Relaxed structures: P-6m2 WC(10-11) on Pnma PtSi(101)

8 cells of WC(10-11) on 3 of PtSi(101), with [11-2-3] along [10-1]; the film is strained by +0.8% and −0.5% in the plane and +0.0% along its normal. The learned potential PET-MAD placed the film on the substrate, for up to three pairs of terminations. DFT then relaxed up to 6 Å on each side of the interface, with the rest of the substrate held and the rest of the film rigid, and the same atoms of each slab alone.

The interface (56 C, 36 Pt, 36 Si and 56 W atoms), relaxed in r2SCAN+rVV10:
184
Lattice="0 8.1648 0 -10.8184 0 0 0 0 38.4" pbc="T T F"
Si -9.918 5.942 7.099
Si -6.311 5.942 7.099
Si -2.705 5.942 7.099
Pt -9.918 0.203 7.231
Pt -6.312 0.203 7.231
Pt -2.706 0.203 7.231
Pt -8.12 4.354 7.194
Pt -4.514 4.354 7.194
Pt -0.908 4.354 7.194
Si -9.919 2.577 7.76
Si -6.313 2.577 7.76
Si -2.707 2.577 7.76
Si -8.114 0.484 8.665
Si -4.508 0.484 8.665
Si -0.901 0.484 8.665
Si -8.106 5.231 9.339
Si -4.5 5.231 9.339
Si -0.893 5.231 9.339
Pt -8.121 2.79 9.594
Pt -4.515 2.79 9.594
Pt -0.909 2.79 9.594
Pt -9.908 6.804 9.622
Pt -6.302 6.804 9.622
Pt -2.696 6.804 9.622
Pt -8.108 0.395 11.116
Pt -4.502 0.395 11.116
Pt -0.896 0.395 11.116
Pt -9.922 4.449 11.177
Pt -6.316 4.449 11.177
Pt -2.71 4.449 11.177
Si -9.914 2.035 11.294
Si -6.308 2.035 11.294
Si -2.702 2.035 11.294
Si -9.917 6.823 11.996
Si -6.311 6.823 11.996
Si -2.705 6.823 11.996
Si -8.114 4.743 12.768
Si -4.508 4.743 12.768
Si -0.901 4.743 12.768
Si -4.454 1.385 13.446
Si -0.907 1.384 13.441
Si -8.121 1.42 13.461
Pt -8.128 7.164 13.544
Pt -6.257 3.049 13.611
Pt -9.939 3.066 13.603
Pt -4.517 7.131 13.564
Pt -0.91 7.12 13.574
Pt -2.669 3.053 13.659
Pt -9.963 0.746 15.1
Pt -6.297 0.678 15.069
Pt -8.095 4.852 15.081
Pt -2.672 0.675 15.151
Pt -4.434 4.774 15.202
Pt -0.856 4.853 15.22
Si -6.291 6.371 15.374
Si -9.836 6.459 15.445
Si -2.691 6.43 15.483
Si -6.273 3.054 16.036
Si -2.817 3.011 16.136
Si -10.071 3.062 16.067
Si -4.487 0.819 16.883
Si -8.011 1.078 16.871
Si -0.836 1.016 17.203
Pt -8.174 3.401 17.405
Si -0.721 5.956 17.546
Pt -6.283 7.477 17.467
Pt -9.737 7.681 17.5
Si -4.472 5.793 17.611
Pt -2.678 7.492 17.634
Pt -4.634 2.994 17.725
Pt -1.026 3.459 17.71
Si -7.806 5.645 18.367
W -4.689 0.503 19.676
W -1.938 1.437 19.696
W -10.036 2.478 19.697
W -2.011 5.594 19.717
W -7.276 3.447 19.814
W -4.652 4.559 19.832
W -10.074 6.529 19.808
W -7.442 7.633 19.82
C -3.894 2.484 19.987
C -1.172 3.466 19.977
C -9.308 0.425 20.11
C -6.579 1.475 20.12
C -9.302 4.528 20.086
C -6.644 5.502 20.066
C -3.92 6.604 20.119
C -1.203 7.588 20.14
W -0.02 0.39 21.592
W -8.119 1.414 21.628
W -5.4 2.42 21.63
W -2.703 3.455 21.566
W -0.018 4.463 21.584
W -8.14 5.478 21.629
W -5.438 6.536 21.59
W -2.726 7.543 21.604
C -4.65 0.402 21.884
C -1.945 1.427 21.866
C -10.062 2.44 21.858
C -4.641 4.481 21.947
C -1.94 5.493 21.892
C -10.061 6.509 21.943
C -7.356 7.548 21.941
C -7.347 3.446 21.955
W -6.174 0.352 23.499
W -3.466 1.376 23.483
W -0.771 2.396 23.478
W -8.888 3.411 23.495
W -6.173 4.433 23.506
W -3.47 5.454 23.491
W -0.771 6.473 23.494
W -8.886 7.492 23.506
C -10.816 0.348 23.793
C -8.107 1.363 23.807
C -5.398 2.383 23.808
C -2.691 3.403 23.787
C -10.816 4.422 23.788
C -8.106 5.441 23.804
C -5.397 6.468 23.794
C -2.699 7.492 23.792
W -1.523 0.304 25.368
W -9.637 1.325 25.368
W -6.932 2.345 25.368
W -4.228 3.366 25.368
W -1.523 4.387 25.368
W -9.637 5.407 25.368
W -6.932 6.428 25.368
W -4.228 7.448 25.368
C -6.156 0.299 25.68
C -3.452 1.32 25.68
C -0.747 2.34 25.68
C -8.861 3.361 25.68
C -6.156 4.381 25.68
C -3.452 5.402 25.68
C -0.747 6.423 25.68
C -8.861 7.443 25.68
W -7.69 0.263 27.258
W -4.985 1.284 27.258
W -2.28 2.305 27.258
W -10.394 3.325 27.258
W -7.69 4.346 27.258
W -4.985 5.366 27.258
W -2.28 6.387 27.258
W -10.394 7.408 27.258
C -1.504 0.251 27.561
C -9.618 1.272 27.561
C -6.913 2.293 27.561
C -4.209 3.313 27.561
C -1.504 4.334 27.561
C -9.618 5.354 27.561
C -6.913 6.375 27.561
C -4.209 7.396 27.561
W -3.038 0.22 29.164
W -0.333 1.241 29.164
W -8.447 2.261 29.164
W -5.742 3.282 29.164
W -3.038 4.302 29.164
W -0.333 5.323 29.164
W -8.447 6.344 29.164
W -5.742 7.364 29.164
C -7.674 0.22 29.454
C -4.97 1.241 29.454
C -2.265 2.261 29.454
C -10.379 3.282 29.454
C -7.674 4.302 29.454
C -4.97 5.323 29.454
C -2.265 6.343 29.454
C -10.379 7.364 29.454
W -9.216 0.218 31.007
W -6.511 1.238 31.007
W -3.806 2.259 31.007
W -1.102 3.28 31.007
W -9.216 4.3 31.007
W -6.511 5.321 31.007
W -3.806 6.341 31.007
W -1.102 7.362 31.007
C -3.007 0.141 31.293
C -0.302 1.161 31.293
C -8.416 2.182 31.293
C -5.711 3.203 31.293
C -3.007 4.223 31.293
C -0.302 5.244 31.293
C -8.416 6.264 31.293
C -5.711 7.285 31.293

The strained slab of P-6m2 WC(10-11) alone (56 C and 56 W atoms), relaxed in r2SCAN+rVV10:
112
Lattice="0 8.1648 0 -10.8184 0 0 0 0 25.6" pbc="T T F"
W -4.667 0.535 7.06
W -1.962 1.555 7.06
W -10.076 2.576 7.06
W -7.372 3.597 7.06
W -4.667 4.617 7.06
W -1.962 5.638 7.06
W -10.076 6.658 7.06
W -7.372 7.679 7.06
C -9.296 0.506 7.286
C -6.591 1.527 7.286
C -3.887 2.547 7.286
C -1.182 3.568 7.286
C -9.296 4.589 7.286
C -6.591 5.609 7.286
C -3.887 6.63 7.286
C -1.182 7.651 7.286
W -0.008 0.467 8.86
W -8.122 1.488 8.86
W -5.418 2.509 8.86
W -2.713 3.529 8.86
W -0.008 4.55 8.86
W -8.122 5.57 8.86
W -5.418 6.591 8.86
W -2.713 7.612 8.86
C -4.644 0.467 9.141
C -1.94 1.488 9.141
C -10.053 2.509 9.141
C -7.349 3.529 9.141
C -4.644 4.55 9.141
C -1.94 5.57 9.141
C -10.053 6.591 9.141
C -7.349 7.612 9.141
W -6.175 0.427 10.736
W -3.47 1.448 10.736
W -0.766 2.469 10.736
W -8.879 3.489 10.736
W -6.175 4.51 10.736
W -3.47 5.53 10.736
W -0.766 6.551 10.736
W -8.879 7.572 10.736
C -10.808 0.418 11.043
C -8.104 1.438 11.043
C -5.399 2.459 11.043
C -2.694 3.48 11.043
C -10.808 4.5 11.043
C -8.104 5.521 11.043
C -5.399 6.541 11.043
C -2.694 7.562 11.043
W -1.522 0.383 12.613
W -9.636 1.404 12.613
W -6.931 2.424 12.613
W -4.227 3.445 12.613
W -1.522 4.465 12.613
W -9.636 5.486 12.613
W -6.931 6.507 12.613
W -4.227 7.527 12.613
C -6.155 0.378 12.925
C -3.451 1.398 12.925
C -0.746 2.419 12.925
C -8.86 3.44 12.925
C -6.155 4.46 12.925
C -3.451 5.481 12.925
C -0.746 6.501 12.925
C -8.86 7.522 12.925
W -7.689 0.342 14.503
W -4.984 1.363 14.503
W -2.28 2.383 14.503
W -10.393 3.404 14.503
W -7.689 4.425 14.503
W -4.984 5.445 14.503
W -2.28 6.466 14.503
W -10.393 7.486 14.503
C -1.503 0.33 14.805
C -9.617 1.351 14.805
C -6.912 2.371 14.805
C -4.208 3.392 14.805
C -1.503 4.413 14.805
C -9.617 5.433 14.805
C -6.912 6.454 14.805
C -4.208 7.474 14.805
W -3.037 0.299 16.409
W -0.332 1.319 16.409
W -8.446 2.34 16.409
W -5.741 3.361 16.409
W -3.037 4.381 16.409
W -0.332 5.402 16.409
W -8.446 6.422 16.409
W -5.741 7.443 16.409
C -7.673 0.299 16.698
C -4.969 1.319 16.698
C -2.264 2.34 16.698
C -10.378 3.361 16.698
C -7.673 4.381 16.698
C -4.969 5.402 16.698
C -2.264 6.422 16.698
C -10.378 7.443 16.698
W -9.215 0.296 18.252
W -6.51 1.317 18.252
W -3.806 2.338 18.252
W -1.101 3.358 18.252
W -9.215 4.379 18.252
W -6.51 5.399 18.252
W -3.806 6.42 18.252
W -1.101 7.441 18.252
C -3.006 0.22 18.537
C -0.301 1.24 18.537
C -8.415 2.261 18.537
C -5.71 3.281 18.537
C -3.006 4.302 18.537
C -0.301 5.323 18.537
C -8.415 6.343 18.537
C -5.71 7.364 18.537
